Relaxed surfaces of Ba16OsW7O40 (Cm)

Miller indices refer to the conventional cell with roughly a = 14.9 Å, b = 11.5 Å, c = 11.5 Å, beta = 90.0°. A slab's termination, or an adsorbate's site, needn't be the most stable one. Unless it was free, the lattice is the bulk crystal's, which may come from another functional.

A (001) slab (16 Ba, 40 O, 1 Os and 7 W atoms, net moment 2 μB), relaxed in r2SCAN with the first 28 atoms held:
64
Lattice="9.3714 0 0 -2.3484 9.0724 0 0 0 26.5113" pbc="T T F"
W 5.399 3.075 11.138
Os -0.452 7.604 11.106
Ba 2.488 5.329 11.325
Ba 8.356 0.786 11.352
O 0.43 3.304 11.416
O 3.932 7.828 11.416
O 1.828 0.289 11.726
O 3.703 2.651 11.709
O 5.385 4.824 11.709
O 7.201 7.23 11.726
O 6.289 2.386 12.62
O 0.453 6.903 12.564
Ba 4.522 0.109 12.832
Ba 8.051 4.667 12.832
Ba 1.595 2.386 13.673
Ba 5.113 6.931 13.673
O 9.182 0.146 13.915
O 3.319 4.685 13.893
O 6.598 0.407 14.838
O 8.282 2.583 14.838
O 0.738 4.95 14.827
O 2.416 7.118 14.827
O 3.333 1.04 15.086
O 6.851 5.585 15.086
Ba -0.495 7.637 15.15
Ba 5.371 3.097 15.151
W 8.289 0.838 15.394
W 2.434 5.37 15.384
Ba 6.706 2.063 8.087
Ba 0.879 6.574 8.087
O -1.117 4.476 8.156
O 2.41 9.032 8.156
O -0.125 2.013 9.045
O 1.522 4.16 9.041
O 3.377 6.556 9.041
O 5.043 8.688 9.045
O 4.917 3.448 9.337
O -0.929 7.973 9.325
Ba 2.725 1.503 9.463
Ba 6.251 6.057 9.463
W -0.17 3.749 9.615
W 3.351 8.297 9.615
O 5.596 1.13 10.398
O 7.332 3.372 10.398
O -0.308 5.664 10.386
O 1.462 7.951 10.386
O 0.872 1.127 16.119
O 2.637 3.41 16.106
O 4.383 5.665 16.106
O 6.151 7.946 16.119
W 2.745 1.5 16.891
W 6.259 6.039 16.891
Ba -0.235 3.814 17.092
Ba 3.272 8.344 17.092
O 7.837 1.188 17.204
O 1.978 5.723 17.194
O 4.44 1.9 17.456
O 6.296 4.298 17.456
O -1.418 6.439 17.459
O 0.434 8.832 17.459
O 1.807 2.236 18.35
Ba 3.773 4.334 18.421
O 5.311 6.763 18.35
Ba -2.088 8.871 18.427

A (001) slab (16 Ba, 40 O, 1 Os and 7 W atoms, net moment 2 μB), relaxed in r2SCAN with the first 28 atoms held:
64
Lattice="9.3714 0 0 -2.3484 9.0724 0 0 0 26.4894" pbc="T T F"
W 2.773 1.479 11.121
W 6.286 6.018 11.121
Ba -0.163 3.758 11.345
Ba 3.344 8.289 11.345
O 7.735 1.267 11.431
O 1.872 5.805 11.42
O 4.469 1.908 11.668
O 6.295 4.268 11.668
O -1.389 6.447 11.673
O 0.434 8.801 11.673
O 1.896 2.161 12.618
O 5.406 6.695 12.618
Ba 3.615 4.456 12.838
Ba -2.246 8.993 12.828
Ba 6.529 2.201 13.659
Ba 0.683 6.725 13.657
O -1.066 4.438 13.882
O 2.46 8.993 13.882
O -0.153 2.01 14.813
O 1.516 4.191 14.803
O 3.346 6.554 14.803
O 5.039 8.717 14.813
O 4.784 3.552 15.097
O -1.058 8.074 15.093
Ba 2.754 1.485 15.19
Ba 6.276 6.034 15.19
W -0.175 3.756 15.371
W 3.343 8.301 15.371
Ba 1.436 2.513 8.085
Ba 4.95 7.053 8.085
O 9.264 0.083 8.166
O 3.409 4.615 8.16
O 0.77 4.95 9.043
O 2.423 7.087 9.043
O 6.626 0.416 9.052
O 8.28 2.554 9.052
O 3.226 1.124 9.31
O 6.744 5.668 9.31
Ba 5.44 3.043 9.412
Ba -0.414 7.575 9.412
W 8.319 0.815 9.622
W 2.463 5.348 9.615
O 0.822 1.191 10.402
O 2.564 3.439 10.396
O 4.336 5.728 10.396
O 6.076 7.978 10.402
O 5.496 1.182 16.104
O 7.256 3.455 16.104
O -0.411 5.713 16.089
O 1.389 8.038 16.089
W 5.397 3.076 16.898
Os -0.461 7.612 16.859
Ba 8.388 0.762 17.097
Ba 2.541 5.288 17.05
O 0.306 3.413 17.174
O 3.795 7.921 17.174
O 1.786 0.286 17.486
O 3.699 2.681 17.471
O 5.355 4.82 17.471
O 7.194 7.271 17.486
O 6.341 2.346 18.346
O 0.505 6.863 18.28
Ba 4.328 0.233 18.398
Ba 7.882 4.824 18.398

A (20-1) slab (32 Ba, 80 O, 2 Os and 14 W atoms, net moment 4 μB), relaxed in r2SCAN with the first 56 atoms held:
128
Lattice="11.473 0 0 5.7365 13.6867 0 0 0 27.5482" pbc="T T F"
W 2.87 5.339 11.375
W 8.603 5.339 11.375
O 5.737 2.007 11.694
O 11.473 1.986 11.702
O 8.597 12.81 11.824
O 14.349 12.81 11.824
Ba 2.874 1.824 11.858
Ba 8.599 1.824 11.858
O 4.248 6.385 11.986
O 7.225 6.385 11.986
O 9.981 6.381 11.988
O 12.965 6.381 11.988
O 8.617 9.046 12.047
O 14.329 9.046 12.047
Ba 11.473 8.839 12.137
Ba 5.737 8.847 12.154
W 8.61 10.905 12.19
W 14.336 10.905 12.19
Ba 5.737 12.942 12.2
Ba 11.473 12.97 12.194
O 2.874 4.198 12.948
O 8.599 4.198 12.948
Ba 5.737 4.438 13.205
Ba 11.473 4.443 13.21
O 7.231 11.004 13.398
O 9.978 11.02 13.405
O 12.968 11.02 13.405
O 15.715 11.004 13.398
O 4.389 0.974 14.143
O 7.084 0.974 14.143
O 1.374 0.98 14.184
O 10.099 0.98 14.184
Ba 8.601 7.518 14.366
Ba 14.345 7.518 14.366
O 5.737 7.773 14.625
O 11.473 7.784 14.623
Os 5.737 1.061 15.43
W 11.473 1.082 15.402
Ba 2.882 3.114 15.435
Ba 8.591 3.114 15.435
Ba 8.613 12.75 15.41
Ba 14.333 12.75 15.41
O 5.737 2.906 15.609
O 11.473 2.936 15.553
O 4.366 5.578 15.586
O 7.107 5.578 15.586
O 10.097 5.59 15.583
O 12.849 5.59 15.583
Ba 11.473 10.146 15.722
Ba 5.737 10.155 15.719
O 5.737 12.854 15.746
O 11.473 12.863 15.768
O 8.603 9.994 15.876
O 14.343 9.994 15.876
W 5.737 6.632 16.199
W 11.473 6.636 16.189
O 7.095 10.676 7.97
O 10.067 10.691 8.002
O 12.879 10.691 8.002
O 15.851 10.676 7.97
Ba 2.865 3.591 8.368
Ba 8.608 3.591 8.368
O 5.737 3.786 8.441
O 11.473 3.775 8.447
W 11.473 10.775 9.118
Ba 8.587 12.712 9.083
Ba 14.359 12.712 9.083
Os 5.737 10.75 9.182
Ba 8.593 8.917 9.3
Ba 14.353 8.917 9.3
O 1.422 1.586 9.365
O 4.308 1.599 9.362
O 7.165 1.599 9.362
O 10.051 1.586 9.365
O 11.473 12.58 9.432
O 5.737 8.799 9.536
O 11.473 8.793 9.508
O 5.737 12.549 9.512
O 2.868 6.045 9.575
O 8.605 6.045 9.575
Ba 5.737 6.118 9.616
Ba 11.473 6.126 9.613
W 5.737 2.558 9.905
W 11.473 2.552 9.914
O 4.269 4.024 10.646
O 7.204 4.024 10.646
O 10 4.014 10.651
O 12.946 4.014 10.651
O 7.229 10.775 10.682
O 10.021 10.781 10.705
O 12.925 10.781 10.705
O 15.717 10.775 10.682
O 1.401 1.193 16.89
O 4.31 1.176 16.881
O 7.163 1.176 16.881
O 10.072 1.193 16.89
O 4.336 7.95 16.92
O 7.137 7.95 16.92
O 10.074 7.96 16.918
O 12.872 7.96 16.918
W 8.606 9.42 17.659
W 14.34 9.42 17.659
Ba 2.867 5.853 17.956
O 5.737 5.928 18.002
Ba 8.606 5.853 17.956
O 11.473 5.936 17.994
O 2.867 3.178 18.07
O 8.606 3.178 18.07
O 7.176 10.374 18.21
O 10.032 10.382 18.208
O 12.914 10.382 18.208
O 15.77 10.374 18.21
O 8.591 13.084 18.167
O 14.355 13.084 18.167
Ba 5.737 3.066 18.279
Ba 11.473 3.083 18.266
W 2.862 1.206 18.478
W 8.611 1.206 18.478
Ba 5.737 12.92 18.492
Ba 11.473 12.932 18.506
O 8.608 8.194 19.126
O 14.338 8.194 19.126
Ba 5.737 8.378 19.203
Ba 11.473 8.38 19.201
O 1.464 1.295 19.593
O 4.268 1.288 19.591
O 7.205 1.288 19.591
O 10.009 1.295 19.593

A (100) slab (32 Ba, 80 O, 2 Os and 14 W atoms, net moment 4 μB), relaxed in r2SCAN with the first 64 atoms held:
128
Lattice="11.473 0 0 0 11.5305 0 0 0 31.7373" pbc="T T F"
O 2.86 6.786 12.359
O 8.613 6.786 12.359
O 1.494 4.414 12.704
O 4.241 4.424 12.719
O 7.232 4.424 12.719
O 9.979 4.414 12.704
Ba 0 6.693 12.746
W 0 10.753 12.692
W 5.737 10.762 12.686
Ba 5.737 6.72 12.757
Ba 2.874 9.038 13.849
Ba 8.599 9.038 13.849
O 0 9.258 13.806
O 5.737 9.28 13.81
O 1.437 11.502 14.014
O 4.302 11.514 14.017
O 7.171 11.514 14.017
O 10.036 11.502 14.014
O 2.866 2.224 14.24
O 8.607 2.224 14.24
Ba 0 2.444 14.195
Ba 5.737 2.435 14.194
W 2.87 0.724 15.346
W 8.603 0.724 15.346
Ba 2.876 4.793 15.341
Ba 8.597 4.793 15.341
O 1.374 7.069 15.348
O 4.389 7.086 15.31
O 7.084 7.086 15.31
O 10.099 7.069 15.348
O 0 4.699 15.68
O 5.737 4.695 15.703
O 2.874 10.443 16.051
O 8.599 10.443 16.051
O 1.492 1.267 16.426
O 4.248 1.272 16.427
O 7.225 1.272 16.427
O 9.981 1.267 16.426
W 0 6.495 16.427
Os 5.737 6.462 16.439
Ba 0 10.508 16.404
Ba 5.737 10.506 16.398
O 5.737 7.916 17.588
O 0 7.972 17.558
Ba 2.882 8.185 17.555
Ba 8.591 8.185 17.555
O 1.427 5.724 17.733
O 4.281 5.716 17.708
O 7.192 5.716 17.708
O 10.046 5.724 17.733
Ba 0 3.254 17.882
Ba 5.737 3.252 17.901
O 2.856 3.477 17.918
O 8.617 3.477 17.918
Ba 2.872 0.936 19.041
Ba 8.601 0.936 19.041
W 2.863 4.962 19.045
W 8.61 4.962 19.045
O 1.376 10.186 19.02
O 4.366 10.175 19.016
O 7.107 10.175 19.016
O 10.097 10.186 19.02
O 0 1.02 19.401
O 5.737 1.01 19.397
O 1.376 7.196 8.022
O 4.313 7.203 8.042
O 7.16 7.203 8.042
O 10.097 7.196 8.022
Ba 2.854 5.017 8.107
Ba 8.619 5.017 8.107
O 0 4.796 8.334
O 5.737 4.815 8.304
Os 0 6.557 9.025
W 5.737 6.614 8.962
Ba 2.864 8.331 10.091
Ba 8.609 8.331 10.091
O 1.517 5.695 10.296
O 4.246 5.674 10.321
O 7.227 5.674 10.321
O 9.956 5.695 10.296
O 0 7.818 10.341
O 5.737 7.853 10.319
O 2.863 3.391 10.511
Ba 5.737 3.439 10.512
O 8.61 3.391 10.511
Ba 0 3.436 10.566
W 2.881 5.009 11.622
W 8.592 5.009 11.622
O 1.401 10.218 11.653
O 4.329 10.231 11.656
O 7.144 10.231 11.656
O 10.072 10.218 11.653
Ba 2.867 0.983 11.854
Ba 8.606 0.983 11.854
O 0 1.066 11.971
O 5.737 1.076 11.973
O 2.865 6.794 19.777
O 8.608 6.794 19.777
Ba 0 6.712 19.918
Ba 5.737 6.692 19.91
O 1.462 4.418 20.075
O 4.271 4.413 20.07
O 7.202 4.413 20.07
O 10.011 4.418 20.075
W 0 10.762 20.118
W 5.737 10.753 20.12
O 0 9.126 21.213
O 5.737 9.118 21.214
Ba 2.867 9.181 21.198
Ba 8.606 9.181 21.198
O 1.37 11.417 21.428
O 4.365 11.41 21.424
O 7.108 11.41 21.424
O 10.103 11.417 21.428
O 2.87 2.061 21.464
O 8.603 2.061 21.464
Ba 0 2.538 21.665
Ba 5.737 2.535 21.667
W 2.867 0.8 22.803
W 8.606 0.8 22.803
O 2.867 10.516 23.427
O 8.606 10.516 23.427
Ba 0 10.695 23.628
Ba 5.737 10.693 23.628
O 1.448 1.37 23.733
O 4.291 1.366 23.73
O 7.182 1.366 23.73
O 10.025 1.37 23.733

A (201) slab (32 Ba, 80 O, 2 Os and 14 W atoms, net moment 4 μB), relaxed in r2SCAN with the first 54 atoms held:
128
Lattice="11.473 0 0 -5.7365 13.7262 0 0 0 27.4894" pbc="T T F"
W -2.874 11.189 11.335
W 2.874 11.189 11.335
O 5.737 0.736 11.704
O 0 0.8 11.709
Ba 2.882 0.98 11.821
Ba 8.591 0.98 11.821
O 2.874 3.693 11.775
O 8.599 3.693 11.775
O -1.494 10.131 11.927
O 1.494 10.131 11.927
O 4.241 10.132 11.945
O 7.232 10.132 11.945
O -2.866 7.458 12.038
O 2.866 7.458 12.038
Ba 0 3.557 12.106
Ba 5.737 3.559 12.1
Ba 0 7.668 12.119
Ba 5.737 7.661 12.112
W 2.87 5.598 12.159
W 8.603 5.598 12.159
O -2.86 12.314 12.917
O 2.86 12.314 12.917
Ba 0 12.026 13.193
Ba 5.737 12.043 13.216
O -1.492 5.473 13.361
O 1.492 5.473 13.361
O 4.248 5.476 13.364
O 7.225 5.476 13.364
O 1.376 1.874 14.135
O 4.366 1.867 14.125
O 7.107 1.867 14.125
O 10.097 1.874 14.135
Ba -2.876 9.027 14.351
Ba 2.876 9.027 14.351
O 5.737 8.748 14.603
O 0 8.764 14.586
W 5.737 1.747 15.339
W 0 1.758 15.339
Ba 2.872 3.782 15.383
Ba 8.601 3.782 15.383
Ba -2.874 13.405 15.387
Ba 2.874 13.405 15.387
O 0 13.614 15.469
O 5.737 13.629 15.485
O -1.374 10.938 15.585
O 1.374 10.938 15.585
O -4.389 10.973 15.563
O 4.389 10.973 15.563
O 0 3.659 15.732
O 5.737 3.652 15.723
Ba 5.737 6.347 15.674
Ba 0 6.359 15.659
O 2.856 6.527 15.81
O 8.617 6.527 15.81
O -1.404 5.859 7.966
O 1.404 5.859 7.966
O 4.331 5.874 7.961
O 7.142 5.874 7.961
O 0 12.749 8.439
O 5.737 12.79 8.427
Ba -2.853 12.996 8.364
Ba 2.853 12.996 8.364
Ba 2.885 3.791 9.051
Ba 8.588 3.791 9.051
W 0 5.759 9.075
W 5.737 5.779 9.069
Ba -2.863 7.635 9.309
Ba 2.863 7.635 9.309
O 1.427 1.235 9.384
O 4.342 1.248 9.365
O 7.131 1.248 9.365
O 10.046 1.235 9.384
O 0 3.95 9.37
O 5.737 3.97 9.369
O 0 7.74 9.493
O 5.737 7.746 9.5
O -2.869 10.5 9.53
O 2.869 10.5 9.53
Ba 0 10.388 9.586
Ba 5.737 10.426 9.564
Os 5.737 0.187 9.928
W 0 0.259 9.915
O -4.271 12.511 10.627
O -1.487 12.524 10.608
O 1.487 12.524 10.608
O 4.271 12.511 10.627
O -1.462 5.737 10.666
O 1.462 5.737 10.666
O 4.277 5.745 10.667
O 7.196 5.745 10.667
Os 5.737 9.828 16.171
W 0 9.86 16.168
O 1.411 1.617 16.835
O 4.327 1.609 16.825
O 7.146 1.609 16.825
O 10.062 1.617 16.835
O -1.395 8.539 16.872
O 1.395 8.539 16.872
O 4.328 8.541 16.856
O 7.145 8.541 16.856
W -2.858 7.074 17.603
W 2.858 7.074 17.603
Ba -2.898 10.656 17.9
Ba 2.898 10.656 17.9
O 0 10.545 17.98
O 5.737 10.54 17.978
O -2.871 13.331 18.001
O 2.871 13.331 18.001
O 2.874 3.39 18.135
O 8.599 3.39 18.135
O -1.44 6.107 18.149
O 1.44 6.107 18.149
O 4.29 6.109 18.135
O 7.183 6.109 18.135
Ba 0 13.424 18.185
Ba 5.737 13.43 18.178
W 2.866 1.577 18.425
W 8.607 1.577 18.425
Ba 0 3.545 18.455
Ba 5.737 3.542 18.453
Ba 5.737 8.1 19.142
O -2.872 8.294 19.068
O 2.872 8.294 19.068
Ba 0 8.122 19.161
O 1.463 1.478 19.535
O 4.275 1.475 19.528
O 7.198 1.475 19.528
O 10.01 1.478 19.535
